Relaxed structures: Ia-3 Sc2O3(110) on P-4m2 AlInP2(112) [zincblende (110)]

2 cells of Sc2O3(110) on 3 of AlInP2(112), with [001] along [20-1]; the film is strained by −0.2% and −0.4% in the plane and +0.4% along its normal. The learned potential PET-MAD placed the film on the substrate, for up to three pairs of terminations. DFT then relaxed up to 6 Å on each side of the interface, with the rest of the substrate held and the rest of the film rigid, and the same atoms of each slab alone.

The strained slab of Ia-3 Sc2O3(110) alone (144 O and 96 Sc atoms), relaxed in r2SCAN+rVV10:
240
Lattice="5.6563 8.0216 0 -11.3126 8.0216 0 0 0 33.6" pbc="T T F"
O -0.017 4.434 7.037
O -8.244 11.153 7.029
O 0.241 11.154 7.029
O -2.845 12.456 7.037
Sc -0.328 0.368 7.147
Sc -3.156 8.39 7.147
O -9.603 8.45 7.116
O -1.119 8.45 7.116
O -5.163 8.8 7.197
O 3.321 8.799 7.197
Sc -0.71 6.383 7.326
Sc -6.426 10.388 7.322
Sc 2.058 10.389 7.322
Sc -3.538 14.405 7.326
O -2.863 6.484 7.358
O -7.24 6.729 7.404
O 1.245 6.729 7.404
O -5.692 14.506 7.358
Sc -6.503 4.786 7.491
Sc 1.981 4.786 7.491
O -2.633 3.578 8.528
Sc -9.213 9.827 8.544
Sc -0.729 9.827 8.544
O -5.461 11.6 8.528
O -0.068 1.615 8.683
O -2.896 9.636 8.683
O -5.183 5.82 8.837
O 3.301 5.82 8.837
Sc -6.153 7.653 8.783
Sc 2.331 7.653 8.782
Sc -0.548 3.672 8.853
O -7.18 9.532 8.95
O 1.305 9.532 8.95
Sc -3.376 11.694 8.853
O 1.518 3.785 9.205
Sc -3.18 5.536 9.15
O -1.026 5.694 9.212
O -1.31 11.807 9.205
Sc -6.009 13.557 9.15
O -3.854 13.716 9.212
Sc -3.14 2.522 10.415
Sc -5.968 10.544 10.415
O -7.175 6.717 10.465
O 1.309 6.717 10.465
O -5.176 8.567 10.531
O 3.308 8.567 10.532
O -9.473 8.916 10.452
O -0.989 8.916 10.452
Sc -5.991 4.994 10.638
Sc 2.493 4.994 10.638
Sc -0.325 0.965 10.657
O -2.881 6.936 10.723
Sc -3.153 8.986 10.657
O -5.71 14.957 10.723
O -1.149 2.968 10.794
O -3.954 4.401 10.799
O -3.977 10.99 10.794
O -6.783 12.423 10.799
Sc -9.2 6.858 10.888
Sc -0.716 6.858 10.888
O 1.702 3.689 12.04
O -1.126 11.711 12.04
Sc -6.375 7.847 12.112
Sc 2.109 7.847 12.112
O -6.913 9.936 12.115
O 1.572 9.936 12.115
O -1.268 5.368 12.288
O -4.096 13.39 12.288
Sc -3.351 5.695 12.362
O -5.434 6.025 12.437
O 3.051 6.025 12.437
Sc -9.008 9.706 12.361
Sc -0.523 9.706 12.361
Sc -6.179 13.716 12.362
O 0.211 1.457 12.607
Sc -0.324 3.547 12.611
O -2.617 9.478 12.607
Sc -3.152 11.569 12.611
O -8.403 7.704 12.682
O 0.082 7.704 12.682
Sc -5.978 4.549 13.856
Sc 2.506 4.549 13.856
O -2.746 6.974 13.944
O -5.575 14.995 13.944
O -3.835 4.462 14.013
O -5.586 8.422 13.954
O 2.899 8.422 13.954
O -6.663 12.484 14.013
Sc -0.722 6.415 14.107
Sc -6.381 10.422 14.109
Sc 2.104 10.422 14.109
Sc -3.55 14.437 14.107
O -1.518 2.817 14.202
O -4.346 10.839 14.202
O 0.476 4.686 14.27
O -8.528 10.507 14.263
O -0.044 10.507 14.263
O -2.352 12.708 14.27
Sc -0.722 0.826 14.358
Sc -3.55 8.848 14.358
O -8.266 7.605 15.533
O 0.219 7.605 15.533
O -5.696 5.647 15.606
O 2.789 5.647 15.606
Sc -3.552 5.836 15.604
Sc -6.38 13.858 15.604
O 0.48 1.834 15.783
O -2.348 9.856 15.783
Sc -0.522 3.693 15.855
O -1.525 5.549 15.927
Sc -6.177 7.702 15.854
Sc 2.308 7.702 15.854
Sc -3.35 11.714 15.855
O -4.353 13.571 15.927
Sc -8.804 9.565 16.105
Sc -0.319 9.565 16.105
O -6.66 9.756 16.102
O 1.824 9.756 16.102
O -4.09 7.798 16.176
O 4.394 7.798 16.176
O -1.521 2.695 17.438
O -3.828 4.896 17.446
Sc -8.808 6.558 17.35
Sc -0.323 6.558 17.35
O -4.349 10.717 17.438
O -6.656 12.918 17.446
O 0.474 4.564 17.507
O -2.354 12.585 17.507
Sc -0.323 0.968 17.601
Sc -5.977 4.981 17.601
Sc 2.508 4.981 17.601
Sc -3.151 8.989 17.601
O -8.521 10.941 17.695
O -0.037 10.941 17.695
O -6.772 6.982 17.755
O 1.712 6.982 17.755
O -9.61 8.431 17.765
O -1.125 8.431 17.765
Sc -3.552 2.832 17.851
Sc -6.38 10.853 17.851
O -3.954 7.7 19.026
O 4.53 7.7 19.026
Sc -0.719 3.836 19.098
O -1.256 5.925 19.101
Sc -3.547 11.857 19.098
O -4.085 13.946 19.101
Sc -3.351 5.695 19.347
O -6.924 9.379 19.274
O 1.56 9.379 19.274
Sc -9.007 9.706 19.348
Sc -0.523 9.706 19.348
Sc -6.179 13.717 19.347
O 0.223 2.014 19.423
O -2.606 10.036 19.423
O -5.446 5.467 19.593
O 3.039 5.467 19.593
Sc -5.981 7.558 19.597
Sc 2.504 7.558 19.597
O -2.747 3.693 19.669
O -5.575 11.714 19.669
Sc -0.322 0.538 20.843
Sc -3.15 8.559 20.843
O 0.07 4.412 20.94
O -8.403 10.985 20.93
O 0.082 10.985 20.93
O -2.758 12.433 20.94
O -9.491 8.473 21
O -1.007 8.473 21
Sc -0.724 6.411 21.095
Sc -6.378 10.426 21.093
Sc 2.106 10.426 21.093
Sc -3.553 14.433 21.095
O -2.872 6.496 21.249
O -7.174 6.828 21.189
O 1.31 6.828 21.189
O -5.7 14.517 21.249
Sc -6.378 4.837 21.345
Sc 2.107 4.837 21.345
O -5.181 8.697 21.256
O 3.304 8.697 21.256
O -2.631 3.601 22.498
O -5.46 11.623 22.498
O -0.043 1.642 22.568
O -2.872 9.664 22.568
Sc -9.221 9.851 22.568
Sc -0.737 9.851 22.568
Sc -0.524 3.694 22.794
O -5.177 5.838 22.771
O 3.308 5.838 22.771
Sc -6.176 7.691 22.81
Sc 2.308 7.691 22.81
Sc -3.352 11.716 22.794
O -7.196 9.549 22.885
O 1.288 9.549 22.885
Sc -3.141 5.535 23.035
Sc -5.969 13.557 23.035
O -1.004 5.73 23.095
O -3.832 13.752 23.095
O 1.564 3.799 23.168
O -1.264 11.821 23.168
Sc -3.193 2.493 24.327
Sc -6.021 10.514 24.327
O -7.191 6.691 24.433
O 1.293 6.691 24.433
O -5.181 8.571 24.416
O 3.303 8.571 24.416
O -9.508 8.853 24.377
O -1.023 8.853 24.377
Sc -0.34 0.955 24.579
Sc -3.168 8.976 24.579
O -1.133 2.963 24.656
O -3.966 4.415 24.736
Sc -5.991 4.994 24.659
Sc 2.493 4.994 24.659
O -2.849 6.898 24.682
O -3.961 10.984 24.656
O -6.794 12.437 24.736
O -5.677 14.919 24.682
Sc -9.207 6.767 24.974
Sc -0.722 6.767 24.974
O 1.686 3.713 26.006
Sc -6.468 7.844 25.981
Sc 2.016 7.844 25.981
O -6.96 9.893 25.991
O 1.524 9.893 25.991
O -1.142 11.735 26.006
Sc -3.376 5.667 26.134
Sc -9.008 9.649 26.149
Sc -0.523 9.649 26.149
Sc -6.204 13.688 26.134
Sc -0.229 3.514 26.318
O -1.376 5.232 26.344
Sc -3.057 11.536 26.318
O -4.204 13.254 26.344
O -5.242 6.275 26.363
O 3.242 6.275 26.363
O 0.189 1.54 26.488
O -2.639 9.562 26.488
O -8.402 7.763 26.57
O 0.082 7.763 26.57

The interface (27 Al, 27 In, 144 O, 54 P and 96 Sc atoms), relaxed in r2SCAN+rVV10:
348
Lattice="5.6563 8.0216 0 -11.3126 8.0216 0 0 0 51.2" pbc="T T F"
P -7.132 5.844 6.672
P -1.476 5.844 6.672
P -7.132 13.866 6.672
P -1.676 2.04 6.834
P -7.332 10.062 6.834
P -1.676 10.062 6.834
Al -0.423 3.911 7.397
In -6.048 7.989 7.351
In -0.392 7.989 7.351
In 5.264 7.989 7.351
Al -6.079 11.933 7.397
Al -0.423 11.933 7.397
In -2.831 5.938 8.847
In 2.826 5.938 8.847
In -2.831 13.959 8.847
P -4.262 3.85 8.873
P 1.394 3.851 8.873
Al -8.498 9.967 8.895
Al -2.841 9.967 8.895
Al 2.815 9.967 8.895
P -4.262 11.872 8.873
P -9.89 8.043 9.065
P -4.234 8.043 9.065
P 1.422 8.043 9.065
P -1.431 1.855 10.848
P -7.088 9.877 10.848
P -1.431 9.877 10.848
In -0.025 3.963 10.991
P -7.113 6.053 11.018
P -1.456 6.053 11.018
P 4.2 6.053 11.018
Al -5.672 7.956 10.982
Al -0.015 7.956 10.982
In -5.681 11.985 10.991
In -0.025 11.985 10.991
Al -5.671 15.978 10.982
P -9.899 7.875 12.872
P -4.242 7.875 12.872
P 1.414 7.875 12.872
Al -2.828 5.96 12.962
Al 2.828 5.96 12.962
In -8.485 9.971 12.962
In -2.828 9.971 12.962
In 2.828 9.971 12.962
Al -2.828 13.982 12.962
P -4.242 4.045 13.052
P 1.414 4.045 13.052
P -4.242 12.067 13.052
P -7.07 5.881 14.878
P -1.414 5.881 14.878
P -7.07 13.903 14.878
Al 0 3.966 14.968
In -5.656 7.977 14.968
In 0 7.977 14.968
Al -5.656 11.988 14.968
Al 0 11.988 14.968
In -5.656 15.999 14.968
P -1.414 2.051 15.058
P -7.07 10.073 15.058
P -1.414 10.073 15.058
P -4.242 3.887 16.883
P 1.414 3.887 16.883
P -4.242 11.908 16.883
In -2.828 5.983 16.973
In 2.828 5.983 16.973
Al -8.485 9.993 16.973
Al -2.828 9.994 16.973
Al 2.828 9.993 16.973
In -2.828 14.004 16.973
P -9.899 8.079 17.063
P -4.242 8.079 17.063
P 1.414 8.079 17.063
P -1.397 1.897 18.845
Al -0.025 7.969 18.935
P -7.128 9.916 18.925
P -1.374 9.929 18.925
In -5.629 4.031 19.034
In 0.001 4 18.96
P -7.053 6.115 19.004
Al -5.665 8.04 18.968
In -5.628 11.951 19.022
Al -5.649 16.013 19.001
P -1.442 6.072 19.081
P -7.035 14.06 19.079
P 1.573 7.816 20.717
In 2.755 10.045 20.85
Al -8.47 6.096 20.896
P -4.314 7.941 20.881
Al 2.928 5.854 21.039
Al -2.857 6.106 21.019
P -9.946 7.952 20.975
In -2.845 9.942 21.005
P 1.374 4.058 21.105
In -8.439 10.008 21.132
P -4.101 12.142 21.069
P -4.248 4.132 21.217
Al -0.454 4.031 22.553
P -7.023 6.192 22.648
In 0.158 7.987 22.685
In 5.241 7.888 22.815
P -1.61 2.055 23.001
Al -5.908 4.239 23.021
P -1.574 6.032 23.048
Al -5.401 11.854 22.99
P -1.207 10.089 23.056
P -7.008 10.22 23.112
P -7.227 13.758 23.108
In -5.363 8.214 23.269
O -1.673 9.902 24.648
O -4.822 11.552 24.717
O -5.675 4.306 24.839
O 1.012 8.092 24.782
O 1.229 1.904 25.054
Sc 1.708 6.093 25.111
Sc -7.021 6.194 25.17
O -7.445 8.123 25.238
Sc -3.606 4.104 25.341
Sc -6.883 11.953 25.323
O -1.772 3.577 25.433
Sc -1.022 7.726 25.404
O 5.424 7.8 25.446
Sc -9.463 8.048 25.417
Sc -3.732 9.721 25.427
O 2.487 4.335 25.516
Sc -0.707 1.845 25.551
O -3.27 14.003 25.608
O -0.167 5.955 25.782
O -2.936 7.894 25.775
Sc -0.771 10.86 26.566
Sc -9.324 10.837 26.744
O 1.342 10.832 26.746
O -3.193 5.3 26.846
O 2.457 6.784 26.806
O -6.075 13.228 26.761
O -6.011 6.62 26.894
Sc 1.661 8.725 26.895
O -7.153 10.748 26.925
O -2.846 10.989 26.905
Sc -4.054 12.728 26.869
Sc -1.119 4.658 27.017
Sc -6.86 8.694 27.04
O -0.491 8.872 27.062
O -4.844 9.144 27.1
O 3.652 9.122 27.1
O 0.023 2.932 27.243
Sc 4.511 7.149 27.159
O -9.007 8.791 27.247
Sc -4.024 7.158 27.27
O -0.534 11.887 28.381
O -3.091 13.855 28.383
O 2.319 3.967 28.506
Sc -4.025 4.113 28.476
O -0.242 5.914 28.466
Sc -6.858 12.149 28.484
O 0.01 0.09 28.647
Sc -1.006 1.946 28.741
Sc -6.66 5.95 28.731
Sc 1.846 5.993 28.732
O -2.806 8.16 28.684
Sc -3.813 10.01 28.703
O -2.013 3.824 28.809
O -4.811 11.836 28.764
O 1.355 8.09 28.906
O 3.93 6.089 29.017
Sc -9.276 7.811 29.004
Sc -0.786 7.86 28.974
O -7.123 7.966 29.017
O -4.552 6.031 29.076
Sc -0.794 4.83 30.206
Sc -3.622 12.851 30.206
O -4.298 3.168 30.302
O -4.82 8.989 30.293
O 3.665 8.989 30.293
O -7.127 11.19 30.302
O 0.004 2.835 30.362
O -2.824 10.857 30.362
Sc 2.037 3.253 30.457
Sc -3.621 7.261 30.457
Sc 4.863 7.261 30.457
Sc -0.791 11.274 30.457
O -7.242 5.253 30.611
O 1.242 5.253 30.611
O -1.595 6.703 30.62
O -8.991 9.213 30.551
O -0.507 9.213 30.551
O -4.423 14.725 30.62
Sc -6.85 9.125 30.707
Sc 1.634 9.125 30.707
O -4.425 5.972 31.882
O 4.06 5.972 31.882
Sc -1.19 2.108 31.954
O -1.727 4.197 31.957
Sc -4.018 10.129 31.954
O -4.555 12.218 31.957
O -7.394 7.651 32.13
O 1.09 7.651 32.13
Sc -3.822 3.967 32.203
Sc -9.477 7.977 32.204
Sc -0.993 7.977 32.204
Sc -6.65 11.989 32.203
O -0.248 0.286 32.279
O -3.076 8.308 32.279
O 2.569 3.739 32.449
O -0.259 11.761 32.449
Sc -6.451 5.83 32.453
Sc 2.034 5.83 32.453
O -6.045 9.986 32.524
O 2.439 9.986 32.524
Sc -3.62 6.831 33.698
Sc -6.448 14.853 33.698
O -0.4 2.684 33.796
O -8.873 9.256 33.786
O -0.389 9.256 33.786
O -3.228 10.705 33.796
O -1.477 6.745 33.855
Sc -6.849 8.698 33.949
Sc 1.636 8.698 33.949
O -4.305 14.766 33.855
Sc -1.195 4.683 33.951
O 0.84 5.1 34.045
Sc -4.023 12.705 33.951
O -1.988 13.122 34.045
O -3.342 4.768 34.105
O -5.651 6.969 34.112
O 2.833 6.969 34.112
O -6.17 12.789 34.105
Sc 1.636 3.109 34.2
Sc -1.192 11.131 34.2
O -3.338 7.93 35.448
O 5.146 7.93 35.448
Sc -9.679 8.119 35.446
Sc -1.194 8.119 35.446
O -5.908 9.888 35.375
O 2.576 9.888 35.375
O -5.646 4.117 35.625
O 2.838 4.117 35.625
Sc -0.991 1.963 35.696
Sc -6.648 5.975 35.697
Sc 1.836 5.975 35.697
Sc -3.819 9.984 35.696
O -7.651 7.832 35.769
O 0.833 7.832 35.769
Sc -3.618 3.826 35.947
O -1.474 4.017 35.944
Sc -6.446 11.848 35.947
O -4.302 12.039 35.944
O 1.096 2.059 36.018
O -1.732 10.081 36.018
Sc -6.45 8.841 37.192
Sc 2.034 8.841 37.192
O 0.837 4.978 37.28
O -5.653 6.846 37.349
O 2.832 6.846 37.349
O -9.955 7.179 37.288
O -1.47 7.179 37.288
O -1.992 12.999 37.28
Sc 2.035 3.251 37.444
Sc -3.619 7.264 37.443
Sc 4.865 7.264 37.443
Sc -0.793 11.272 37.444
O -3.335 5.202 37.538
O -6.163 13.224 37.538
O -1.586 1.243 37.597
O -4.414 9.264 37.597
O -7.252 10.714 37.607
O 1.233 10.714 37.607
Sc -1.194 5.114 37.693
Sc -4.022 13.136 37.693
O 1.232 1.961 38.868
Sc -6.846 6.119 38.94
Sc 1.639 6.119 38.94
O -7.383 8.207 38.943
O 1.101 8.207 38.943
O -1.596 9.983 38.868
O -1.738 3.64 39.116
O -4.566 11.662 39.116
Sc -3.821 3.967 39.19
Sc -9.478 7.978 39.189
Sc -0.994 7.978 39.189
Sc -6.649 11.988 39.19
O -5.904 4.297 39.265
O 2.58 4.297 39.265
Sc -0.794 1.819 39.439
O -3.088 7.75 39.435
O 5.397 7.75 39.435
Sc -3.623 9.841 39.439
O -0.389 5.976 39.511
O -3.217 13.997 39.511
Sc -9.284 10.826 40.658
Sc -0.8 10.826 40.658
O -3.217 5.262 40.752
O -6.021 6.702 40.754
O 2.464 6.702 40.754
O -7.119 10.75 40.824
O 1.365 10.75 40.824
O -6.045 13.283 40.752
Sc -1.18 4.672 40.91
Sc -6.846 8.699 40.888
Sc 1.639 8.699 40.888
Sc -4.009 12.694 40.91
O -4.82 9.117 41.018
O 3.664 9.117 41.018
O 0.004 2.949 41.082
Sc -4.03 7.141 41.131
Sc 4.454 7.141 41.131
O -9.006 8.771 41.098
O -0.522 8.771 41.098
O -2.824 10.97 41.082
O 2.343 3.971 42.334
O -0.207 5.885 42.343
O -0.485 11.993 42.334
O -3.035 13.907 42.343
Sc -3.99 4.124 42.399
Sc -6.818 12.146 42.399
O 0.01 0.134 42.6
O -2.819 8.156 42.6
O -1.986 3.847 42.712
Sc -6.622 5.996 42.697
Sc 1.863 5.996 42.697
O -4.814 11.869 42.712
Sc -1.013 2.014 42.765
Sc -3.842 10.035 42.765
O -7.097 8.052 42.866
O 1.387 8.052 42.866
O -4.536 6.084 43.021
O 3.949 6.084 43.021
Sc -9.271 7.862 43.009
Sc -0.787 7.862 43.009
Sc -0.665 4.883 44.06
Sc -3.493 12.904 44.06
O 0.062 2.933 44.156
O -4.306 3.188 44.192
Sc 2.018 3.275 44.209
Sc -3.574 7.297 44.232
Sc 4.91 7.297 44.232
O -2.766 10.954 44.156
O -7.135 11.21 44.192
Sc -0.81 11.296 44.209
O -4.831 8.89 44.358
O 3.654 8.89 44.358
O -8.879 9.239 44.432
O -0.394 9.239 44.432
Sc -6.838 9.302 44.397
Sc 1.646 9.302 44.397
O -7.159 5.231 44.506
O 1.326 5.231 44.506
O -1.755 6.538 44.52
O -4.583 14.56 44.52

The strained slab of Ia-3 Sc2O3(110) alone (144 O and 96 Sc atoms), relaxed in r2SCAN+rVV10:
240
Lattice="5.6563 8.0216 0 -11.3126 8.0216 0 0 0 33.6" pbc="T T F"
O 1.324 1.937 7.017
O -1.504 9.959 7.017
O -7.276 8.163 7.093
O 1.209 8.163 7.093
O -1.85 3.418 7.239
O -4.678 11.44 7.239
O -5.712 4.471 7.264
O 2.773 4.471 7.264
Sc -6.855 6.193 7.269
Sc 1.63 6.193 7.269
Sc -9.391 8.074 7.431
Sc -0.906 8.074 7.431
Sc -3.716 4.029 7.466
Sc -6.544 12.05 7.466
Sc -0.618 1.857 7.615
O -0.277 5.991 7.607
O -2.948 7.83 7.616
Sc -3.446 9.878 7.615
O -3.105 14.012 7.607
O -5.776 15.852 7.616
Sc -9.193 10.953 8.622
Sc -0.709 10.953 8.622
Sc -1.103 4.709 8.944
O -3.127 5.285 8.861
O -5.966 6.742 8.939
O 2.518 6.742 8.939
O -7.07 10.823 8.919
O 1.414 10.823 8.919
Sc -3.932 12.73 8.944
O -5.955 13.307 8.861
Sc -6.75 8.744 9.014
Sc 1.734 8.744 9.014
O 0.104 3.008 9.161
O -8.891 8.863 9.213
O -0.406 8.863 9.213
O -4.735 9.153 9.178
O 3.749 9.153 9.178
O -2.724 11.029 9.161
Sc -3.903 7.209 9.272
Sc 4.582 7.209 9.272
O -0.17 5.904 10.434
O -2.998 13.925 10.434
O 2.395 3.975 10.505
O -0.433 11.996 10.505
Sc -3.953 4.165 10.559
Sc -6.781 12.187 10.559
O 0.108 0.157 10.713
O -2.72 8.179 10.713
Sc -0.913 2.013 10.786
O -1.912 3.861 10.829
Sc -6.566 6.01 10.805
Sc 1.918 6.01 10.805
Sc -3.741 10.035 10.786
O -4.74 11.883 10.828
Sc -9.181 7.875 11.027
Sc -0.696 7.875 11.027
O -7.045 8.061 11.032
O 1.44 8.061 11.032
O -4.46 6.104 11.102
O 4.024 6.104 11.102
Sc -0.712 4.869 12.256
O -4.737 9.028 12.344
O 3.747 9.028 12.344
Sc -3.54 12.891 12.256
O 0.086 2.875 12.413
O -4.216 3.207 12.352
O -2.742 10.896 12.413
O -7.044 11.229 12.352
Sc 2.119 3.292 12.507
Sc -3.539 7.301 12.508
Sc 4.945 7.301 12.508
Sc -0.709 11.314 12.507
O -8.909 9.252 12.602
O -0.425 9.252 12.602
O -7.16 5.293 12.661
O 1.324 5.293 12.661
O -1.513 6.742 12.671
O -4.341 14.764 12.671
Sc -6.768 9.164 12.757
Sc 1.716 9.164 12.757
O -4.343 6.011 13.932
O 4.142 6.011 13.932
Sc -1.107 2.147 14.004
O -1.645 4.236 14.007
Sc -3.936 10.169 14.004
O -4.473 12.258 14.007
O -7.312 7.69 14.18
O 1.172 7.69 14.18
O -0.166 0.325 14.329
Sc -3.74 4.007 14.253
Sc -9.395 8.017 14.254
Sc -0.911 8.017 14.254
O -2.994 8.347 14.329
Sc -6.568 12.028 14.253
O 2.651 3.779 14.499
Sc -6.369 5.869 14.503
Sc 2.116 5.869 14.503
O -0.177 11.8 14.499
O -5.963 10.026 14.575
O 2.522 10.026 14.575
Sc -3.538 6.871 15.749
Sc -6.366 14.892 15.749
O -0.318 2.723 15.846
O -8.791 9.296 15.836
O -0.306 9.296 15.836
O -3.146 10.745 15.846
O -1.395 6.784 15.906
O -4.223 14.806 15.906
Sc -1.112 4.722 16.001
Sc -6.766 8.738 16
Sc 1.718 8.738 16
Sc -3.941 12.744 16.001
O 0.922 5.139 16.095
O -1.906 13.161 16.095
O -3.26 4.807 16.155
O -5.569 7.008 16.162
O 2.916 7.008 16.162
O -6.088 12.829 16.155
Sc 1.718 3.148 16.251
Sc -1.11 11.17 16.251
O -5.826 9.927 17.425
O 2.659 9.927 17.425
O -3.256 7.97 17.499
O 5.229 7.97 17.499
Sc -9.597 8.159 17.496
Sc -1.112 8.159 17.496
Sc -0.909 2.002 17.747
O -5.564 4.156 17.676
O 2.92 4.156 17.676
Sc -6.566 6.015 17.748
Sc 1.918 6.015 17.748
Sc -3.737 10.024 17.747
O -7.569 7.871 17.82
O 0.915 7.871 17.82
Sc -3.536 3.866 17.998
O -1.392 4.057 17.994
Sc -6.364 11.887 17.998
O -4.22 12.078 17.994
O 1.178 2.099 18.069
O -1.65 10.12 18.069
Sc -6.368 8.88 19.243
Sc 2.116 8.88 19.243
O 0.919 5.017 19.33
O -9.872 7.218 19.338
O -1.388 7.218 19.338
O -1.909 13.039 19.33
O -5.57 6.886 19.399
O 2.914 6.886 19.399
Sc 2.117 3.29 19.494
Sc -3.537 7.303 19.494
Sc 4.948 7.303 19.494
Sc -0.711 11.312 19.494
O -1.504 1.282 19.648
O -3.253 5.241 19.588
O -4.332 9.304 19.648
O -6.081 13.263 19.588
Sc -1.112 5.154 19.744
O -7.17 10.753 19.657
O 1.315 10.753 19.657
Sc -3.94 13.175 19.744
O 1.314 2 20.919
O -1.514 10.022 20.919
Sc -6.764 6.158 20.991
Sc 1.721 6.158 20.991
O -7.301 8.247 20.994
O 1.183 8.247 20.994
O -1.656 3.679 21.167
Sc -3.739 4.006 21.241
Sc -9.396 8.017 21.24
Sc -0.911 8.017 21.24
O -4.484 11.701 21.167
Sc -6.567 12.028 21.241
O -5.822 4.336 21.316
O 2.663 4.336 21.316
Sc -0.712 1.858 21.489
O -3.006 7.789 21.486
O 5.479 7.789 21.486
Sc -3.54 9.88 21.489
O -0.307 6.015 21.561
O -3.135 14.037 21.561
Sc -9.202 10.866 22.708
Sc -0.718 10.866 22.708
O -3.135 5.301 22.802
O -5.939 6.741 22.805
O 2.546 6.741 22.805
O -5.963 13.323 22.802
Sc -6.763 8.738 22.938
Sc 1.721 8.738 22.938
O -7.037 10.789 22.874
O 1.448 10.789 22.874
Sc -1.098 4.711 22.96
Sc -3.926 12.733 22.96
O 0.086 2.988 23.132
O -8.924 8.81 23.149
O -0.44 8.81 23.149
O -4.738 9.157 23.069
O 3.746 9.157 23.069
O -2.742 11.01 23.132
Sc -3.948 7.18 23.181
Sc 4.537 7.18 23.181
O 2.425 4.011 24.385
Sc -3.908 4.163 24.449
O -0.125 5.925 24.394
O -0.403 12.032 24.385
Sc -6.736 12.185 24.449
O -2.953 13.946 24.394
O 0.092 0.173 24.651
Sc -6.54 6.035 24.748
Sc 1.945 6.035 24.748
O -2.737 8.195 24.651
Sc -0.931 2.053 24.816
O -1.904 3.887 24.762
Sc -3.759 10.075 24.816
O -4.732 11.908 24.762
O -7.015 8.091 24.917
O 1.469 8.091 24.917
O -4.454 6.124 25.071
O 4.031 6.124 25.071
Sc -9.189 7.901 25.059
Sc -0.704 7.901 25.059
Sc -0.582 4.922 26.11
Sc -3.411 12.944 26.11
O 0.144 2.972 26.206
O -4.224 3.227 26.242
O -2.684 10.994 26.206
O -7.053 11.249 26.242
Sc 2.1 3.314 26.259
Sc -3.492 7.336 26.282
Sc 4.992 7.336 26.282
Sc -0.728 11.336 26.259
O -4.748 8.929 26.409
O 3.736 8.929 26.409
Sc -6.756 9.342 26.447
Sc 1.728 9.342 26.447
O -8.797 9.278 26.482
O -0.312 9.278 26.482
O -7.076 5.271 26.557
O 1.408 5.271 26.557
O -1.673 6.578 26.57
O -4.501 14.599 26.57
